Relaxed structures: amorphous Fe64B29Sc7

A learned potential made each cell by melting and quenching, and DFT then relaxed it at 0 K.

A cell of the glass, with its volume free (29 B, 64 Fe and 7 Sc atoms), relaxed in r2SCAN:
100
Lattice="10.205 0 0 0 10.205 0 0 0 10.205" pbc="T T T"
B 2.808 5.052 0.046
Fe 1.264 0.3 0.218
Sc 4.195 8.917 0.208
Fe 7.076 9.889 0.19
Sc 6.724 4.217 0.335
Fe 9.191 6.196 0.489
Fe 5.419 1.548 0.604
Fe 9.543 3.644 0.57
Fe 4.751 6.173 0.667
Fe 4.026 3.526 0.763
B 9.109 10.138 0.884
Fe 7.914 1.847 1.1
Fe 2.155 6.913 1.138
B 9.946 1.352 1.391
B 2.012 9.016 1.445
Fe 0.068 8.532 1.52
Fe 1.203 4.631 1.593
Fe 3.172 0.901 1.671
B 1.309 1.935 1.714
B 7.171 6.25 1.652
Fe 7.956 8.227 1.696
B 3.233 5.199 1.813
B 4.566 2.249 2.376
Fe 8.265 4.448 2.4
B 3.864 6.749 2.355
Fe 5.764 7.639 2.411
Fe 5.609 0.028 2.486
Fe 0.008 6.411 2.669
Fe 8.517 0.378 2.942
Fe 6.577 2.563 2.921
Fe 2.593 3.117 2.869
Fe 3.477 8.832 2.864
Fe 10.015 2.734 2.952
B 1.566 7.915 2.951
Sc 5.105 4.886 3.309
B 9.324 8.36 3.302
Sc 1.114 0.101 3.394
B 1.043 4.374 3.712
Fe 2.435 6.003 3.705
Fe 8.012 6.446 3.651
B 4.333 7.176 3.944
Fe 7.281 8.716 3.967
B 7.336 4.406 4.218
Fe 6.553 0.711 4.6
Sc 3.769 1.322 4.584
B 9.674 1.274 4.597
Fe 8.187 2.632 4.731
Fe 9.438 4.688 4.701
Fe 0.313 7.344 4.82
Fe 4.91 9.033 4.807
Fe 1.062 2.64 5.011
Fe 6.121 6.926 5.139
Fe 2.587 8.121 5.051
Fe 9.213 9.391 5.124
Fe 5.869 3.263 5.292
B 1.161 5.146 5.276
B 3.986 6.22 5.296
Fe 3.068 4.044 5.438
B 8.299 7.383 5.66
B 8.525 0.94 5.89
Fe 7.552 5.267 6.129
Fe 0.517 0.601 6.316
B 5.178 0.171 6.374
Fe 6.985 9.125 6.355
B 2.448 2.348 6.571
Fe 5.005 5.011 6.587
Fe 2.371 6.156 6.6
Fe 6.767 1.49 6.712
Fe 9.996 6.009 6.711
Fe 8.92 2.742 7.074
Fe 0.885 3.899 7.06
Fe 0.072 8.444 7.102
Fe 4.5 2.251 7.187
Sc 5.021 7.583 7.442
Sc 2.782 9.672 7.409
Fe 8.522 0.017 7.747
Fe 7.975 7.273 7.663
Fe 6.645 3.677 7.834
B 1.243 6.996 7.973
B 6.687 5.712 8.122
Fe 1.306 1.762 8.17
Fe 2.984 3.891 8.237
Fe 5.502 0.015 8.37
B 7.016 8.851 8.545
B 0.44 10 8.457
Fe 8.706 5.019 8.558
B 9.816 6.911 8.677
B 10.149 3.321 8.819
Fe 4.864 5.064 8.904
Fe 3.029 6.678 8.939
Fe 6.945 1.699 9.011
B 8.39 3.077 9.13
B 5.05 2.899 9.161
Fe 0.923 5.294 9.209
Fe 3.508 1.403 9.358
Fe 9.504 1.349 9.463
Fe 9.024 8.729 9.53
Fe 1.188 8.219 9.56
Fe 6.794 7.067 9.889
Fe 1.729 2.962 10.168

A cell of the glass, with its volume free (29 B, 64 Fe and 7 Sc atoms), relaxed in r2SCAN:
100
Lattice="10.1972 0 0 0 10.1972 0 0 0 10.1972" pbc="T T T"
Fe 3.252 2.049 0.398
B 5.635 8.294 0.38
Fe 9.066 2.864 0.627
Sc 2.194 6.714 0.813
B 8.911 8.352 0.825
Fe 2.136 9.917 0.797
Fe 7.456 5.083 0.915
Fe 4.941 6.307 0.946
Fe 9.618 0.215 1.043
Fe 5.168 3.848 1.022
B 7.004 2.786 1.144
Fe 0.217 4.653 1.079
Fe 7.104 9.572 1.111
B 2.39 3.87 1.291
Fe 5.627 1.198 1.67
B 3.683 0.686 1.805
Fe 9.112 6.561 1.928
Fe 0.879 2.27 1.987
B 3.595 4.888 2.122
Fe 6.69 7.474 2.075
Fe 0.462 8.493 2.053
Fe 4.533 8.939 2.076
Fe 8.205 1.544 2.545
B 2.517 8.536 2.472
Fe 3.533 2.748 2.684
Fe 2.007 0.368 3.038
Fe 3.632 6.737 3.009
Fe 8.588 8.894 3.017
B 10.033 0.42 3.101
Fe 6.011 2.975 3.16
Fe 5.751 5.508 3.219
B 1.621 7.319 3.344
Sc 1.419 4.696 3.473
Sc 8.357 4.329 3.55
Fe 6.774 10.131 3.614
B 7.764 6.913 3.773
Fe 9.847 6.831 4.14
Sc 4.551 0.737 4.179
Fe 10.132 2.293 4.317
Fe 5.799 8.055 4.315
Fe 3.194 8.618 4.428
Fe 3.97 4.413 4.461
Fe 0.632 9.064 4.454
Fe 2.379 2.171 4.727
B 4.337 6.585 4.83
Fe 8.881 0.352 4.917
B 6.17 4.096 4.953
B 2.267 0.153 5.085
Fe 7.232 2.106 5.12
Fe 2.083 6.693 5.268
Fe 6.649 6.11 5.427
Fe 8.215 8.198 5.48
B 2.027 4.732 5.861
Fe 4.982 2.725 5.985
B 0.173 7.618 6.029
B 1.073 3.212 6.052
B 3.033 3.374 6.198
Fe 6.245 9.962 6.179
Fe 0.776 0.99 6.324
B 9.851 9.287 6.315
Sc 9.716 5.331 6.38
Fe 4.245 7.909 6.381
Fe 3.663 0.287 6.621
Fe 9.185 2.593 6.589
Fe 1.756 8.967 6.589
Fe 7.125 4.194 6.923
Sc 4.325 5.294 6.93
Fe 8.474 0.263 7.442
Fe 6.556 7.508 7.367
Fe 6.599 1.875 7.549
B 4.998 9.158 7.726
B 1.214 2.361 7.76
Fe 1.84 4.196 7.77
Fe 9.081 8.018 7.926
B 0.28 9.764 7.861
Sc 1.798 6.855 8
B 3.304 8.863 7.961
B 5.058 0.644 8.087
Fe 3.627 2.393 8.068
B 5.398 3.566 8.301
B 8.456 2.314 8.46
Fe 2.103 0.464 8.572
B 7.984 5.623 8.715
Fe 9.495 4.14 8.766
Fe 6.569 9.534 8.897
Fe 10.119 1.251 9.039
Fe 5.896 5.52 9.031
Fe 4.526 7.51 9.043
Fe 7.189 3.595 9.368
B 1.1 5.041 9.43
B 2.575 8.658 9.446
Fe 3.509 4.512 9.533
Fe 5.413 1.934 9.646
B 8.557 9.399 9.592
Fe 9.695 6.423 9.729
Fe 0.451 8.792 9.663
Fe 1.346 2.984 9.769
Fe 7.395 7.348 9.887
Fe 7.688 1.177 9.957
Fe 4.337 9.889 9.978

A cell of the glass, with its volume free (29 B, 64 Fe and 7 Sc atoms), relaxed in r2SCAN:
100
Lattice="10.1743 0 0 0 10.1743 0 0 0 10.1743" pbc="T T T"
B 1.196 2.744 0.107
Fe 1.616 7.236 0.072
B 2.511 5.422 0.251
Fe 5.583 7.15 0.433
Fe 0.152 9.425 0.51
Fe 4.525 4.607 0.862
Fe 9.384 7.189 0.924
Fe 3.761 1.734 1.12
Fe 6.717 2.633 1.131
Fe 7.522 8.84 1.054
Fe 8.759 1.08 1.329
B 7.369 6.697 1.329
Fe 8.562 4.978 1.464
Fe 9.982 3.1 1.636
B 6.734 0.448 1.681
Fe 2.318 3.822 1.739
Fe 1.318 1.307 1.833
Fe 2.265 9.278 1.8
Fe 4.965 9.274 1.907
B 0.872 7.793 1.961
Sc 3.46 6.814 2.06
Fe 0.78 5.505 2.291
B 6.221 7.569 2.383
B 5.326 3.395 2.533
Fe 6.252 5.343 2.507
B 3.573 0.403 2.818
B 4.136 4.572 2.915
B 7.607 1.108 3.039
Fe 5.539 1.401 3.059
B 9.957 7.095 3.115
Sc 9.387 9.39 3.099
Fe 7.419 3.218 3.369
B 9.474 4.032 3.407
Fe 3.479 2.459 3.517
B 8.154 5.142 3.525
Fe 7.934 7.137 3.533
B 3.331 8.903 3.512
Fe 6.646 9.309 3.563
Fe 9.47 1.803 3.708
Fe 1.224 3.309 3.846
Fe 1.636 7.562 3.891
Fe 2.714 5.215 4.219
Sc 1.667 0.393 4.266
Fe 5.191 3.993 4.612
Fe 10.111 5.702 4.672
Sc 5.435 6.898 4.714
Fe 4.443 10.117 4.715
B 4.984 1.925 5.041
B 7.588 8.493 5.23
Sc 7.289 0.991 5.442
Fe 7.576 4.696 5.388
Fe 9.548 3.327 5.486
Fe 3.139 8.127 5.541
B 1.136 2.283 5.784
B 1.829 6.465 5.798
Fe 3.228 2.67 5.885
Sc 0.024 8.251 5.901
Fe 1.528 4.361 6.116
Fe 9.859 0.955 6.344
B 5.778 5.036 6.44
Fe 7.894 6.829 6.437
Fe 5.865 8.997 6.37
B 4.922 0.955 6.526
Fe 3.718 5.63 6.546
Fe 5.84 2.934 6.663
Sc 2.273 0.294 6.971
B 4.248 7.631 7.144
Fe 8.294 2.698 7.255
Fe 9.671 5.068 7.405
Fe 8.082 9.074 7.365
B 2.968 3.764 7.587
Fe 2.225 7.758 7.729
Fe 5.884 6.7 7.764
B 6.076 0.613 7.858
Fe 7.342 4.738 7.855
Fe 1.077 2.716 8.013
Fe 4.294 9.521 7.997
Fe 1.894 5.477 8.243
B 9.549 1.576 8.326
Fe 4.085 1.908 8.296
Fe 4.894 4.392 8.331
Fe 0.089 9.881 8.383
Fe 10.043 7.334 8.552
Fe 6.588 2.5 8.852
Fe 6.341 8.841 9.047
Fe 3.896 6.455 9.196
B 1.789 9.07 9.227
Fe 8.028 0.589 9.273
Fe 7.739 6.938 9.314
B 8.805 5.273 9.435
B 8.684 8.769 9.444
Fe 8.881 3.188 9.595
Fe 2.897 3.585 9.594
Fe 2.21 0.872 9.661
B 0.052 1.393 9.991
B 4.954 2.936 9.954
Fe 0.531 4.806 10.031
Fe 5.478 0.659 10.108
Fe 6.687 4.834 10.115
Fe 3.641 8.839 10.114

A cell of the glass, with its volume free (29 B, 64 Fe and 7 Sc atoms), relaxed in r2SCAN:
100
Lattice="10.2077 0 0 0 10.2077 0 0 0 10.2077" pbc="T T T"
Fe 10.02 8.696 0.15
B 0.069 2.748 0.224
B 3.993 9.757 0.44
Fe 2.514 3.072 0.613
Fe 4.602 7.583 0.626
Fe 6.32 9.357 0.595
B 7.107 1.558 0.682
Fe 4.913 1.355 0.795
Fe 0.575 4.692 0.835
B 1.006 6.982 0.763
Fe 8.418 3.376 1.085
Fe 9.05 6.32 1.211
Fe 2.344 8.764 1.195
Fe 8.98 0.766 1.468
Fe 2.555 0.887 1.474
B 0.677 10.009 1.563
Fe 5.989 3.152 1.714
Fe 4.603 5.106 1.802
Fe 6.56 6.962 1.919
B 2.456 4.555 1.999
Fe 2.604 6.621 2.053
Fe 6.702 0.68 2.423
Fe 8.352 8.755 2.526
B 9.171 4.611 2.584
Fe 0.473 8.052 2.647
B 6.218 8.792 2.728
Fe 3.686 2.741 2.75
Fe 7.152 4.907 2.784
Sc 0.703 2.89 2.879
B 1.817 9.745 2.924
Fe 0.734 5.593 3.135
Sc 4.333 10.071 3.342
Fe 7.862 2.659 3.397
Fe 4.497 7.405 3.364
B 2.617 8.257 3.353
Fe 0.018 0.332 3.491
B 5.632 2.002 3.467
Fe 8.761 6.548 3.634
B 8.227 0.525 3.708
B 5.497 5.733 3.795
Fe 3.332 4.983 3.859
Fe 2.191 1.185 4.127
B 6.925 9.591 4.098
Fe 5.35 3.76 4.405
Fe 6.694 7.462 4.379
B 2.807 3.171 4.617
B 0.107 7.575 4.613
Fe 9.174 4.305 4.708
Fe 2.123 6.768 4.746
Fe 1.479 9.064 4.903
B 3.484 8.364 4.962
Fe 6.717 1.249 5.18
Fe 9.245 1.789 5.165
B 0.067 5.975 5.184
Fe 4.258 1.8 5.283
Fe 6.987 5.135 5.355
Fe 1.439 4.504 5.52
B 0.713 0.549 5.552
Sc 8.835 9.325 5.599
Fe 4.604 6.191 5.783
Fe 1.714 2.249 6.087
Fe 8.516 6.743 6.062
Sc 5.521 9.002 6.336
B 10.121 3.269 6.355
B 2.648 8.059 6.425
Fe 3.124 0.024 6.488
Fe 3.629 4.008 6.498
Fe 0.622 7.407 6.66
Fe 7.998 2.966 7.02
Fe 9.81 5.123 7.079
Fe 5.824 4.28 7.295
Fe 10.056 1.457 7.391
Fe 5.36 1.776 7.358
B 3.292 2.117 7.395
Fe 2.4 6.011 7.387
Fe 0.957 9.582 7.425
B 7.728 5.037 7.537
Fe 6.702 6.834 7.531
Fe 7.52 0.562 7.648
B 1.877 1.182 7.897
Fe 9.004 8.19 8.053
Fe 4.487 6.108 8.403
Sc 1.445 3.599 8.459
B 6.904 8.901 8.524
B 8.503 6.184 8.578
B 9.552 10.11 8.644
Fe 5.196 10.101 8.838
Sc 2.807 8.342 8.866
Fe 4.225 3.571 9.074
Fe 9.052 4.157 9.147
Fe 0.375 6.362 9.083
B 5.645 7.838 9.054
Fe 6.541 2.611 9.244
Fe 3.314 1.175 9.271
Fe 8.727 1.683 9.456
B 8.154 9.673 9.52
Fe 0.862 0.878 9.832
Sc 6.526 5.233 9.974
Fe 7.71 7.608 9.993
Fe 2.737 5.614 10.096
